Relaxed structures: amorphous SiO2/HfO2 with an oxide layer of 50% Li and 50% Ra

Each slab has the added oxide between SiO2 below and HfO2 above. Learned potentials melted, quenched and relaxed it. DFT then relaxed only its middle, for up to 12 steps.

A slab (Hf24Li4O102Ra4Si24), relaxed in r2SCAN:
158
Lattice="10.5 0 0 0 10.5 0 0 0 29" pbc="T T F"
O 5.676 0.878 5.25
O 5.989 3.707 5.383
O 4.788 8.552 5.466
O 7.83 5.786 5.658
O 5.156 6.067 6.013
Si 5.959 2.256 6.133
O -0.001 6.681 6.105
O 2.629 6.923 6.145
Si 5.198 10.013 6.069
Si 6.423 5.077 6.159
Si 4.192 7.309 6.372
O 2.158 2.069 6.527
O 1.403 4.589 6.522
Si 8.938 6.659 6.513
O 8.448 8.192 6.506
O 8.978 0.225 6.741
O 3.774 10.405 6.739
O 7.445 2.252 6.756
Si 1.363 6.176 6.845
O 10.113 2.678 7.048
O 6.44 9.789 7.091
O 4.737 2.256 7.233
Si 1.163 3.161 7.209
Si 3.377 1.341 7.323
Si 8.029 9.513 7.299
Si 8.837 1.728 7.353
O 6.666 4.734 7.753
O 8.926 6.031 8.023
O 4.245 7.67 7.97
O 1.363 6.406 8.473
O 6.693 7.176 8.594
Si 7.486 5.762 8.707
O 2.813 1.052 8.82
O 1.645 3.34 8.764
O 8.263 9.516 8.909
O 8.643 1.626 8.961
Si 5.213 7.354 9.21
Li 5.542 2.385 9.315
Si 9.197 0.284 9.692
O 0.337 0.802 9.723
Si 1.669 1.846 9.654
O 4.799 5.965 9.922
Si 1.561 6.278 10.068
O 5.241 8.725 10.057
O 7.692 5.482 10.279
O 2.483 5.007 10.36
O 4.889 0.878 10.595
O 4.541 3.361 10.587
O 2.26 7.594 10.717
O 0.125 5.956 10.751
Si 4.007 4.916 10.92
O 2.356 1.931 11.132
O 8.747 0.105 11.214
O 8.235 8.046 11.169
Si 5.023 9.835 11.204
Si 4.027 2.031 11.509
Si 7.625 6.55 11.586
O 3.592 9.582 11.917
Si 7.949 9.399 12.012
Si 10.284 5.423 12.246
O 6.21 6.7 12.242
Si 2.482 8.376 12.164
O 6.366 9.796 12.153
O 10.479 3.841 12.411
Li 0.993 0.49 12.469
O 3.91 5.026 12.487
O 1.039 9.047 12.53
O 8.8 5.952 12.611
O 4.393 1.876 13.006
O 0.693 6.251 13.323
O 3.11 7.477 13.325
O 8.665 9.342 13.466
O 0.254 1.571 13.804
Si 0.521 3.16 13.838
Li 5.392 6.611 13.856
Hf 10.222 8.056 13.911
O 2.028 3.668 14.099
Hf 2.728 5.585 14.087
Li 8.964 0.875 14.326
O 10.157 3.879 15.008
O 4.429 5.375 15.025
O 0.801 8.764 15.27
Ra 5.316 2.986 15.399
O 6.062 7.224 15.543
Ra 5.419 9.857 15.54
O 9.408 7.144 15.606
O 7.701 1.152 15.658
O 2.267 6.413 15.963
Ra 1.418 0.804 16.357
O 8.166 4.62 16.441
Si 9.668 4.064 16.544
Hf 7.608 6.602 16.542
O 3.933 1.172 16.703
Hf 4.362 6.324 16.847
Hf 0.703 7.292 16.804
O 3.971 8.303 17.203
O 9.748 2.647 17.294
O 0.046 5.173 17.4
Hf 8.162 1.307 17.513
O 6.131 5.427 17.541
O 3.554 4.624 17.641
O 1.407 8.9 17.762
O 9.7 0.063 17.941
O 6.662 0.019 18.146
O 7.288 7.725 18.084
O 6.892 2.71 18.364
O 9.932 7.369 18.631
Hf 3.113 8.346 19.036
Hf 6.75 4.455 19.141
O 1.817 6.659 19.09
O 4.367 6.743 19.145
Ra 4.457 1.473 19.246
Hf 10.356 9.259 19.238
Hf 6.716 9.019 19.382
Hf 3.227 5.146 19.491
Hf 10.446 5.552 19.485
O 8.639 4.654 19.823
O 4.986 4.103 20.027
O 1.425 4.258 19.995
O 4.779 9.334 19.951
O 8.522 9.354 20.101
O 1.661 9.477 20.084
O 3.261 0.34 21.663
O 6.761 0.344 21.664
O 10.253 0.345 21.665
O 3.262 5.59 21.663
O 6.759 5.593 21.662
O 10.253 5.594 21.663
O 3.265 3.064 21.855
O 6.766 3.067 21.86
O 10.265 3.069 21.86
O 3.266 8.315 21.856
O 6.766 8.318 21.861
O 10.264 8.319 21.86
Hf 1.515 4.181 22.147
Hf 5.015 4.182 22.147
Hf 8.514 4.184 22.15
Hf 1.516 9.431 22.148
Hf 5.016 9.432 22.148
Hf 8.514 9.434 22.152
Hf 3.265 1.595 23.247
Hf 6.765 1.597 23.25
Hf 10.264 1.598 23.249
Hf 3.266 6.844 23.245
Hf 6.766 6.845 23.249
Hf 10.264 6.848 23.248
O 1.512 0.302 23.617
O 5.016 0.302 23.62
O 8.511 0.305 23.624
O 1.512 5.552 23.615
O 5.015 5.551 23.619
O 8.51 5.554 23.622
O 1.518 2.743 23.674
O 5.013 2.744 23.674
O 8.516 2.747 23.676
O 1.518 7.993 23.673
O 5.015 7.993 23.674
O 8.517 7.996 23.676

A slab (Hf24Li4O102Ra4Si24), relaxed in r2SCAN:
158
Lattice="10.5 0 0 0 10.5 0 0 0 29" pbc="T T F"
O 8.543 4.627 5.448
O 1.223 1.496 5.479
O 0.797 4.043 5.472
O 10.306 6.548 5.47
O 5.775 4.204 5.709
O 3.434 2.932 5.763
O 0.224 9.252 5.807
Si 10.056 5 5.952
Si 1.808 2.898 6.088
Si 1.114 0.074 6.26
Si 7.151 4.893 6.272
O 6.842 6.506 6.304
O 2.092 7.518 6.3
O 2.669 10.062 6.313
Si 0.482 7.724 6.352
O 4.549 8.046 6.61
Si 4.738 3.371 6.666
Si 3.081 8.616 6.948
Si 5.918 7.465 7.241
O 5.706 2.26 7.436
O 0.391 0.531 7.628
O 10.038 4.964 7.583
O 1.788 3.089 7.725
O 7.397 4.171 7.718
O 6.677 8.809 7.723
O 8.363 1.619 7.813
O 4.088 4.281 7.862
O 0.072 7.45 7.927
Si 7.131 2.637 8.203
Si 9.507 0.617 8.436
O 5.611 6.534 8.533
O 2.691 8.867 8.513
O 8.942 9.605 8.54
Si 2.647 4.184 8.598
O 1.87 5.605 8.587
Si 0.286 5.98 8.608
Si 7.537 9.067 9.068
O 7.241 2.682 9.844
O 6.796 10.336 9.806
O 9.809 1.165 9.917
Si 6.358 6.562 9.994
O 7.437 7.784 10.023
Si 2.685 9.432 10.035
O 3.997 0.001 10.07
O 2.943 3.701 10.097
O 7.22 5.238 10.074
O 10.103 5.887 10.066
O 1.122 9.78 10.307
O 0.696 3.658 10.819
Si 5.474 10.444 10.775
Li 8.128 1.048 10.895
Si 7.379 3.917 10.928
Si 0.283 0.47 11.091
Li 4.279 4.432 11.171
Si 10.246 4.827 11.319
O 5.364 6.465 11.269
O 3.043 8.425 11.288
O 1.557 1.392 11.407
Si 2.126 2.916 11.46
O 5.99 1.156 11.724
O 8.8 4.053 11.673
O 5.502 9.11 11.676
O 3.794 2.528 11.85
O 6.135 3.698 11.947
O 9.659 0.139 12.186
Si 5.222 2.406 12.49
Si 4.088 8.885 12.464
O 0.274 5.661 12.611
O 3.804 5.271 12.83
Si 5.094 6.23 12.9
O 1.848 3.44 12.986
O 3.703 10.203 13.249
Li 8.192 0.098 13.47
O 4.37 7.638 13.503
Hf 1.906 5.223 13.708
O 6.392 5.969 13.781
O 5.326 2.246 14.064
O 6.471 9.932 14.497
Hf 4.647 0.42 14.929
O 1.917 6.892 15.119
O 8.643 0.49 15.29
O 1.263 4.427 15.368
Ra 10.011 8.458 15.363
Ra 9.479 3.051 15.601
O 4.389 5.351 15.604
Hf 6.608 5.717 15.846
Hf 3.829 7.449 15.767
O 3.495 1.735 15.937
O 3.679 9.405 15.91
Si 7.245 10.402 15.884
O 8.613 6.001 16.006
Hf 4.431 3.391 16.441
O 6.435 3.809 16.405
O 5.757 7.516 16.405
O 6.037 0.768 16.566
Hf 1.51 5.619 16.948
O 7.695 9.228 16.938
O 2.912 4.289 17.548
O 3.039 6.996 17.549
O 10.487 4.66 17.715
O 0.212 7.281 17.761
O 6.977 6.022 18.002
O 9.291 2.237 18.115
Ra 3.387 0.121 18.235
Hf 9.042 6.003 18.167
Hf 6.708 7.988 18.211
O 0.658 10.208 18.253
O 4.563 2.628 18.391
Ra 7.037 3.109 19.11
O 8.585 7.807 19.086
Hf 10.438 1.292 19.239
O 5.011 8.363 19.204
Hf 3.242 3.713 19.445
Hf 10.489 8.658 19.369
O 1.678 2.376 19.465
Hf 3.472 7.034 19.519
Li 0.229 4.313 19.618
O 4.728 5.233 19.807
O 1.978 5.339 19.845
O 1.941 8.37 19.84
O 8.925 5.002 19.878
O 9.189 10.335 19.933
O 0.036 1.394 21.519
O 3.542 1.39 21.514
O 7.047 1.391 21.514
O 0.045 6.646 21.528
O 3.551 6.645 21.52
O 7.046 6.644 21.523
O 0.043 4.12 21.717
O 3.546 4.117 21.705
O 7.045 4.116 21.714
O 0.041 9.366 21.72
O 3.542 9.365 21.713
O 7.045 9.363 21.715
Hf 1.796 5.236 22.004
Hf 5.296 5.234 22.002
Hf 8.793 5.235 22.01
Hf 1.792 10.483 22.003
Hf 5.294 10.479 21.997
Hf 8.792 10.483 22.003
Hf 0.042 2.647 23.104
Hf 3.544 2.648 23.096
Hf 7.043 2.643 23.1
Hf 0.043 7.899 23.113
Hf 3.545 7.896 23.107
Hf 7.043 7.896 23.11
O 1.791 1.355 23.471
O 5.295 1.351 23.466
O 8.789 1.352 23.477
O 1.797 3.796 23.526
O 5.291 3.793 23.526
O 8.791 3.794 23.534
O 1.802 6.604 23.478
O 5.295 6.601 23.479
O 8.793 6.603 23.485
O 1.793 9.047 23.534
O 5.293 9.045 23.53
O 8.791 9.047 23.538

A slab (Hf24Li4O102Ra4Si24), relaxed in r2SCAN:
158
Lattice="10.5 0 0 0 10.5 0 0 0 29" pbc="T T F"
O 4.267 8.167 5.302
O 4.216 2.88 5.431
O 5.078 5.465 5.356
O 3.462 0.288 5.545
O 9.48 2.924 5.742
O 1.594 2.156 5.824
O 6.843 3.628 5.795
O 1.657 8.867 5.941
Si 5.203 6.975 5.981
Si 3.172 1.799 6.102
Si 5.261 3.991 6.056
O 6.788 7.422 6.084
Si 3.259 9.254 6.053
O 10.28 0.239 6.178
O 8.656 5.58 6.265
O 9.494 8.159 6.314
Si 0.085 1.847 6.374
Si 8.335 3.964 6.369
Si 8.275 7.118 6.745
Si 0.212 9.227 6.665
O 4.516 6.729 7.421
O 3.715 9.208 7.623
O 3.427 1.845 7.713
O 4.916 3.97 7.668
O 8.313 3.641 7.95
O 0.013 2.103 7.975
O 0.502 9.185 8.283
O 8.092 7.309 8.366
Si 3.869 7.798 8.421
Si 4.4 2.756 8.641
Li 3.277 0.189 8.784
Si 9.313 2.744 8.843
O 2.362 7.375 8.849
O 5.733 1.923 9.036
Si 0.971 8.03 9.348
O 10.327 6.92 9.536
O 8.335 1.753 9.634
O 4.717 7.996 9.749
O 3.63 3.469 9.849
O 10.16 3.746 9.811
Si 8.731 7.096 9.87
Si 6.829 1.509 10.189
O 3.149 0.173 10.488
O 8.296 5.801 10.749
O 8.432 8.414 10.729
O 1.216 8.759 10.727
O 6.849 10.475 10.668
O 3.667 5.974 10.966
Si 3.379 4.413 11.166
Si 0.314 3.578 11.275
Si 4.455 7.391 11.283
Si 2.415 9.637 11.399
O 0.501 1.999 11.495
O 6.519 2.412 11.487
O 1.794 4.235 11.537
Si 7.946 9.662 11.634
O 9.314 0.038 11.885
O 3.471 8.527 12.02
O 5.806 7.332 12.051
O 4.429 3.853 12.293
O 9.745 4.202 12.339
Si 8.5 5.329 12.32
Si 0.132 0.774 12.477
Si 5.956 3.392 12.634
Li 5.213 9.793 12.616
O 1.479 10.322 12.58
O 7.077 4.556 12.788
O 7.215 9.509 13.047
O 8.829 6.44 13.382
O 4.312 0.327 13.918
O 10.407 1.252 13.977
O 5.793 2.623 14.08
O 4.106 6.138 14.187
Ra 6.544 7.204 14.456
Si 4.721 1.541 14.824
O 1.567 7.094 14.94
Li 4.134 4.389 14.979
Li 10.059 6.922 14.997
Ra 8.105 0.524 15.097
Ra 0.741 3.699 15.137
Ra 1.647 9.824 15.19
Si 3.084 6.715 15.276
O 3.522 2.445 15.522
O 3.763 8.133 15.988
O 9.479 5.366 16.142
O 9.48 8.753 16.209
O 5.437 1.09 16.26
O 3.154 5.406 16.332
O 9.902 1.874 16.587
Hf 4.119 1.962 17.581
O 5.07 3.738 17.833
O 2.99 0.049 17.874
Hf 8.889 5.297 17.917
O 7.67 7.053 17.882
Hf 3.879 8.54 17.937
O 2.548 3.353 17.979
O 7.737 3.525 17.958
O 5.009 6.85 18.032
O 8.198 0.067 18.112
O 2.471 7.114 18.105
Hf 9.102 8.6 18.063
Hf 9.178 2.045 18.305
Hf 3.716 5.243 18.255
O 10.207 3.913 18.726
O 10.081 6.764 18.743
O 0.374 9.14 19.014
O 5.472 1.575 19.117
O 5.489 9.068 19.079
O 0.308 1.508 19.404
Hf 1.734 0.082 19.535
Hf 6.395 3.558 19.48
Hf 6.449 6.967 19.507
Hf 6.771 0.048 19.564
Hf 1.393 3.332 19.569
Hf 1.256 7.263 19.59
O 5.21 5.225 19.859
O 2.292 5.27 19.913
O 7.753 5.303 19.952
O 7.869 8.711 20.027
O 2.736 8.798 20.026
O 2.758 1.785 20.076
O 7.846 1.856 20.072
O 1.443 0.034 21.67
O 6.693 0.031 21.671
O 1.443 3.531 21.672
O 6.691 3.533 21.672
O 1.443 7.033 21.669
O 6.693 7.029 21.669
O 3.971 0.033 21.871
O 9.223 0.029 21.87
O 3.971 3.535 21.87
O 9.221 3.527 21.871
O 3.972 7.033 21.868
O 9.222 7.03 21.868
Hf 2.86 1.784 22.155
Hf 8.11 1.778 22.156
Hf 2.86 5.284 22.155
Hf 8.111 5.279 22.155
Hf 2.86 8.782 22.155
Hf 8.111 8.781 22.155
Hf 0.199 0.028 23.258
Hf 5.446 0.031 23.257
Hf 0.197 3.527 23.258
Hf 5.446 3.533 23.259
Hf 0.196 7.029 23.256
Hf 5.448 7.031 23.257
O 1.494 1.78 23.628
O 6.741 1.78 23.627
O 1.494 5.282 23.629
O 6.745 5.284 23.629
O 1.494 8.78 23.628
O 6.743 8.784 23.627
O 4.3 1.785 23.683
O 9.553 1.778 23.683
O 4.303 5.285 23.682
O 9.554 5.279 23.68
O 4.302 8.781 23.682
O 9.553 8.779 23.682

A slab (Hf24Li4O102Ra4Si24), relaxed in r2SCAN:
158
Lattice="10.5 0 0 0 10.5 0 0 0 29" pbc="T T F"
O 6.141 0.869 5.38
O 4.824 8.987 5.501
O 6.362 3.542 5.607
O 5.346 5.989 5.558
O 8.602 1.873 5.667
O 3.577 0.885 6
Si 7.016 2.098 6.007
Si 4.957 0.007 6.108
O 0.947 1.643 6.141
O 10.083 3.88 6.13
O 1.465 5.712 6.234
O 9.335 6.486 6.191
Si 5.143 7.518 6.168
Si 9.977 2.309 6.476
Si 5.979 4.816 6.537
O 6.708 7.78 6.648
Si 10.425 5.354 6.686
Si 2.174 0.802 6.821
O 1.809 9.721 6.793
O 3.753 7.246 7.031
Si 7.979 6.825 7.066
O 7.331 5.355 7.256
Si 2.366 6.455 7.385
O 6.782 2.084 7.62
O 5.356 10.391 7.706
O 5.014 4.557 7.817
O 1.222 7.476 7.93
O 9.706 1.882 8.022
Si 1.21 9.049 8.14
O 10.347 5.186 8.302
O 2.41 1.189 8.417
O 8.545 7.534 8.386
O 10.334 9.829 8.416
Si 6.513 0.741 8.477
O 2.702 5.34 8.512
O 7.905 10.429 8.495
Li 6.836 3.576 8.85
Si 9.359 0.531 8.857
Si 4.13 4.897 9.133
O 2.191 9.311 9.449
O 8.387 3.771 9.553
Si 9.9 4.24 9.601
Si 2.514 0.394 9.849
O 4.787 6.214 9.845
O 6.16 1.352 9.925
O 0.471 3.085 10.021
Si 8.267 7.616 10.011
O 4.157 3.646 10.117
O 9.499 0.917 10.399
O 3.948 0.323 10.541
O 7.208 6.427 10.477
O 7.54 8.963 10.543
Li 2.795 7.671 10.628
O 9.767 7.606 10.659
O 1.527 0.954 10.954
Li 7.93 4.769 11.04
O 9.89 5.127 10.966
Si 0.163 1.872 11.103
Si 5.265 0.942 11.236
Si 5.62 6.496 11.338
O 1.55 6.519 11.646
Si 4.497 3.794 11.728
Si 10.369 6.487 11.711
O 5.751 4.87 11.888
O 4.016 6.857 12.039
O 4.944 2.289 12.109
Si 7.091 9.12 12.134
O 5.934 10.311 12.119
O 6.229 7.697 12.35
O 3.182 4.396 12.446
O 10.316 2.192 12.598
Si 2.767 6.016 12.707
O 9.752 6.498 13.139
O 8.217 9.46 13.16
Li 8.945 0.97 13.459
O 2.434 6.248 14.214
O 7.793 2.189 14.448
Ra 7.553 4.76 14.446
Ra 0.793 3.692 14.9
Ra 4.565 8.101 15.114
Ra 9.69 8.143 15.229
O 6.302 0.295 15.728
O 9.138 0.391 15.705
Si 7.679 1.171 15.668
O 9.627 5.423 15.73
O 5.9 6.094 15.728
O 7.669 1.825 17.243
O 7.634 4.497 17.431
O 7.959 7.081 17.45
O 0.778 9.643 17.377
O 4.127 9.644 17.358
O 0.824 1.671 17.456
O 0.894 4.365 17.453
O 4.145 4.451 17.478
O 0.791 6.899 17.502
O 4.039 6.974 17.498
O 4.13 1.633 17.564
Hf 5.902 5.643 17.664
Hf 9.461 5.593 17.71
O 7.754 9.827 17.715
Hf 5.865 0.318 17.775
Hf 9.579 0.32 17.803
Hf 2.464 0.356 17.936
Hf 2.476 5.593 17.981
Hf 0.732 3.007 19.02
Hf 4.236 3.04 19.024
Hf 7.676 3.063 18.962
Hf 0.725 8.22 19.031
Hf 4.203 8.263 19.04
Hf 7.761 8.284 19.033
O 9.473 4.097 19.144
O 5.949 4.129 19.232
O 5.884 9.372 19.219
O 2.468 9.401 19.317
O 9.577 9.377 19.265
O 6.039 1.612 19.405
O 9.449 1.609 19.393
O 2.481 4.138 19.393
O 5.976 6.874 19.372
O 2.432 1.602 19.512
O 2.467 6.862 19.538
O 9.529 6.856 19.489
O 4.222 2.753 21.149
O 7.73 2.75 21.147
O 0.728 8 21.145
O 4.222 8.002 21.145
O 7.73 8.001 21.143
O 0.729 2.751 21.151
O 0.732 0.224 21.34
O 4.23 0.228 21.339
O 7.732 0.225 21.341
O 0.733 5.473 21.341
O 4.23 5.476 21.34
O 7.732 5.474 21.335
Hf 2.48 1.345 21.633
Hf 5.982 1.343 21.631
Hf 9.482 1.342 21.633
Hf 2.48 6.593 21.632
Hf 5.982 6.592 21.627
Hf 9.483 6.591 21.628
Hf 0.732 4.007 22.734
Hf 4.23 4.01 22.732
Hf 7.733 4.008 22.728
Hf 0.731 9.255 22.73
Hf 4.23 9.259 22.73
Hf 7.731 9.255 22.728
O 2.48 2.717 23.105
O 5.98 2.718 23.099
O 9.482 2.715 23.103
O 2.478 7.967 23.101
O 5.981 7.966 23.095
O 9.48 7.964 23.098
O 2.483 5.16 23.162
O 5.984 5.158 23.155
O 9.48 5.158 23.157
O 2.482 10.409 23.159
O 5.981 10.407 23.158
O 9.482 10.405 23.16

A slab (Hf24Li4O102Ra4Si24), relaxed in r2SCAN:
158
Lattice="10.5 0 0 0 10.5 0 0 0 29" pbc="T T F"
O 1.266 4.502 5.317
O 0.423 7.21 5.425
O 9.204 5.132 5.494
O 2.024 1.841 5.642
O 6.231 4.824 5.681
O 1.295 9.807 5.71
O 7.524 7.031 5.75
O 6.347 9.361 5.831
Si 0.225 5.643 5.881
O 9.134 9.117 5.865
O 3.734 3.728 6.026
Si 2.143 3.384 6.146
Si 7.704 5.474 6.088
Si 0.193 8.676 6.15
O 3.873 10.435 6.234
Si 7.675 8.526 6.312
Si 2.305 0.413 6.376
Si 4.957 4.532 6.71
Si 5.14 9.681 6.907
O 4.251 5.845 7.348
O 0.579 5.734 7.475
O 7.866 5.01 7.637
O 4.654 8.32 7.646
O 1.551 3.405 7.688
O 0.396 8.59 7.742
O 5.615 3.677 7.927
O 7.579 8.41 7.937
O 2.048 0.667 7.959
O 5.914 10.472 8.108
O 7.849 2.363 8.376
Si 4.088 7.032 8.436
Si 7.139 3.821 8.456
Si 1.022 4.642 8.599
O 2.556 7.418 8.786
Si 7.001 9.549 8.932
Si 1.189 8.236 9.09
O 8.268 10.459 9.334
Si 2.289 0.368 9.521
O 10.234 4.689 9.588
O 2.271 4.486 9.705
Si 8.111 1.507 9.768
O 3.779 10.275 9.773
O 4.676 6.569 9.85
O 1.355 9.607 9.935
O 7.062 4.398 10.007
O 0.312 7.283 10.043
O 1.976 1.77 10.266
O 6.185 9.139 10.262
O 6.691 1.701 10.525
O 4.294 2.83 10.581
Si 2.713 3.184 10.615
Si 10.149 5.943 10.632
O 9.368 1.869 10.698
Si 4.79 9.699 10.912
O 8.633 6.261 11.004
Si 7.343 5.33 11.313
Si 5.389 1.954 11.41
Si 4.655 6.802 11.487
O 4.249 8.391 11.682
O 6.173 6.327 11.807
O 4.928 0.475 11.9
O 0.587 5.622 11.908
O 2.362 3.584 12.152
Si 9.662 1.759 12.343
Li 1.874 7.254 12.268
O 3.626 6.062 12.463
O 7.717 4.448 12.617
O 5.673 2.857 12.729
O 10.33 3.237 12.723
Si 1.032 4.307 12.803
O 8.134 1.868 12.95
O 10.469 0.595 12.996
Li 4.168 4.175 13.253
Si 7.185 3.103 13.37
O 1.693 7.654 14.012
O 1.304 4.868 14.254
Hf 3.105 6.465 14.732
Li 0.433 6.583 14.756
O 7.116 3.191 14.938
O 4.221 4.747 14.989
O 4.41 7.837 15.193
Ra 0.559 9.896 15.41
O 5.102 0.265 15.479
Ra 9.91 3.364 15.754
O 8.421 1.132 16.227
Hf 6.385 1.553 16.157
O 0.015 7.469 16.291
Hf 4.264 9.258 16.539
O 2.531 5.882 16.631
Ra 7.857 7.42 16.703
O 5.303 2.964 16.929
Hf 4.174 4.602 16.977
O 0.41 1.555 17.398
O 10.459 4.949 17.576
O 2.718 8.264 17.646
O 5.85 8.95 17.563
O 3.066 0.211 17.654
O 5.659 5.806 17.677
Hf 0.99 6.784 17.865
O 9.49 9.612 18.003
O 6.713 0.875 18.075
Hf 8.84 1.038 18.194
O 2.986 3.426 18.301
Hf 2.03 1.645 18.457
O 8.848 2.973 18.791
O 9.51 6.866 18.767
Hf 9.584 4.82 19.395
Ra 5.895 2.974 19.534
Hf 5.891 6.612 19.513
O 7.404 8.113 19.529
O 1.007 8.232 19.543
Hf 2.782 9.256 19.487
Hf 6.158 9.785 19.452
O 4.628 8.234 19.731
Hf 9.456 8.641 19.703
O 1.395 0.449 19.915
Li 2.681 4.624 19.872
O 8.067 0.13 20.035
O 4.456 0.307 20.023
O 0.933 5.402 19.981
O 7.676 5.435 20
O 4.465 5.41 20.087
O 2.694 4.195 21.682
O 6.198 4.187 21.685
O 9.694 4.19 21.682
O 2.689 9.441 21.682
O 6.196 9.438 21.687
O 9.686 9.441 21.685
O 2.695 1.466 21.883
O 6.195 1.462 21.89
O 9.692 1.466 21.886
O 2.692 6.718 21.868
O 6.191 6.712 21.875
O 9.69 6.715 21.872
Hf 7.943 0.349 22.179
Hf 0.941 0.351 22.171
Hf 4.442 0.351 22.178
Hf 0.941 5.601 22.16
Hf 4.44 5.598 22.166
Hf 7.942 5.596 22.166
Hf 2.695 2.937 23.268
Hf 6.196 2.934 23.272
Hf 9.696 2.937 23.27
Hf 2.691 8.182 23.261
Hf 6.193 8.179 23.266
Hf 9.691 8.18 23.264
O 0.944 4.226 23.633
O 4.442 4.225 23.637
O 7.946 4.224 23.64
O 0.937 9.471 23.636
O 4.437 9.47 23.64
O 7.94 9.468 23.645
O 0.946 1.785 23.699
O 4.444 1.785 23.704
O 7.946 1.783 23.706
O 0.942 7.03 23.688
O 4.439 7.03 23.692
O 7.941 7.028 23.692

A slab (Hf24Li4O102Ra4Si24), relaxed in r2SCAN:
158
Lattice="10.5 0 0 0 10.5 0 0 0 29" pbc="T T F"
O 4.432 2.27 5.272
O 1.666 3.479 5.389
O 6.175 0.134 5.557
O 9.395 3.806 5.616
O 7.003 2.709 5.69
O 8.606 9.774 5.941
Si 5.783 1.675 5.999
Si 3.135 2.977 6.005
O 7.207 5.324 6.232
O 6.801 7.912 6.214
Si 0.353 3.848 6.34
Si 7.929 3.869 6.343
O 0.163 8.031 6.264
Si 7.053 9.508 6.383
O 0.58 0.2 6.497
O 3.737 4.37 6.57
O 2.503 6.864 6.717
Si 10.016 9.482 6.68
O 2.725 1.775 7.01
O 0.433 5.36 6.957
Si 6.63 6.561 7.119
Si 0.928 6.899 7.17
Si 3.577 5.791 7.316
O 5.041 6.431 7.407
Si 1.262 1.297 7.5
O 0.365 2.667 7.487
O 5.627 1.62 7.633
O 8.175 3.65 7.929
O 6.676 9.743 7.956
O 9.646 9.429 8.248
O 7.392 6.573 8.563
Si 6.426 0.661 8.691
O 2.892 5.455 8.747
O 0.65 7.372 8.725
O 1.536 0.612 8.929
O 7.923 1.244 8.954
Si 8.098 2.855 9.315
O 3.13 8.895 9.267
Si 10.173 8.491 9.442
Li 4.955 8.79 9.351
Si 2.1 9.938 9.868
O 9.433 3.291 10.035
Li 2.446 7.216 9.981
O 5.809 0.282 10.131
O 6.756 3.317 10.136
O 1.589 3.59 10.247
Si 2.844 4.645 10.229
Si 7.608 6.966 10.173
O 8.858 8.008 10.189
O 4.154 3.643 10.413
O 0.741 9.182 10.416
O 6.203 7.8 10.634
Si 0.181 3.372 11.052
O 2.72 0.124 11.219
Si 5.555 3.43 11.208
O 2.753 5.819 11.278
O 7.95 5.88 11.267
Si 6.454 0.638 11.645
O 7.972 1.134 11.694
O 0.119 1.934 11.797
O 5.483 1.949 11.99
O 0.007 4.602 12.064
Si 5.645 8.253 12.131
O 4.041 8.489 12.088
Li 3.57 1.585 12.234
O 5.616 4.562 12.335
Si 3.019 9.695 12.549
O 6.276 9.737 12.455
Si 9.379 1.211 12.629
O 9.837 10.164 12.672
Hf 9.228 5.748 13.064
O 9.96 7.586 13.054
O 1.708 8.889 13.063
O 5.907 7.088 13.214
Si 0.078 9.019 13.513
O 3.581 0.261 13.563
Si 6.015 5.481 13.623
Ra 2.209 6.147 13.945
O 9.09 1.96 13.969
O 7.523 5.204 14.078
O 10.194 5.4 14.723
O 4.929 5.151 14.799
O 0.109 9.29 15.07
Ra 2.47 10.314 15.883
Ra 8.968 3.384 16.011
O 2.534 7.725 16.197
O 6.283 2.905 16.523
O 3.178 3.024 16.583
Hf 4.777 4.119 16.584
Ra 9.771 7.467 16.791
O 4.483 5.8 17.871
O 7.653 5.858 17.921
O 7.69 8.646 17.919
O 1.27 6.09 18.012
Hf 2.905 7.313 18.02
O 4.489 0.736 18.062
O 8.041 0.846 18.102
O 1.302 1.066 18.075
O 4.694 8.44 18.102
Hf 6.358 1.854 18.335
Hf 2.948 2.12 18.475
Hf 6.343 7.406 18.537
O 4.811 3.304 18.653
O 9.917 3.921 18.896
O 2.486 8.988 19.132
O 10.003 9.052 19.139
Li 9.134 2.21 19.158
O 7.404 3.175 19.347
Hf 8.17 9.898 19.498
O 2.505 3.719 19.603
Hf 8.184 4.936 19.592
Hf 0.889 5.045 19.611
Hf 4.546 9.893 19.638
Hf 0.938 10.298 19.64
Hf 4.33 4.881 19.774
O 6.331 8.74 20.047
O 6.148 0.773 20.091
O 6.189 5.922 20.108
O 2.869 6.234 20.112
O 2.902 0.86 20.174
O 9.746 0.86 20.215
O 9.766 6.151 20.202
O 1.024 4.907 21.799
O 4.523 4.91 21.797
O 8.032 4.908 21.799
O 1.025 10.157 21.798
O 4.526 10.161 21.798
O 8.032 10.157 21.799
O 1.024 2.185 21.994
O 4.521 2.188 21.991
O 8.022 2.186 21.996
O 1.021 7.435 21.998
O 4.521 7.437 21.995
O 8.018 7.434 21.997
Hf 2.772 1.074 22.282
Hf 6.271 1.075 22.283
Hf 9.773 1.072 22.282
Hf 2.77 6.325 22.284
Hf 6.269 6.324 22.285
Hf 9.77 6.322 22.285
Hf 1.024 3.659 23.383
Hf 4.521 3.66 23.382
Hf 8.025 3.659 23.383
Hf 1.022 8.91 23.384
Hf 4.521 8.91 23.383
Hf 8.022 8.909 23.384
O 2.774 2.513 23.808
O 6.27 2.514 23.807
O 9.773 2.513 23.806
O 2.771 4.955 23.756
O 6.273 4.953 23.754
O 9.774 4.953 23.758
O 2.772 7.764 23.809
O 6.267 7.763 23.811
O 9.769 7.762 23.808
O 2.771 10.204 23.755
O 6.273 10.204 23.753
O 9.773 10.202 23.756
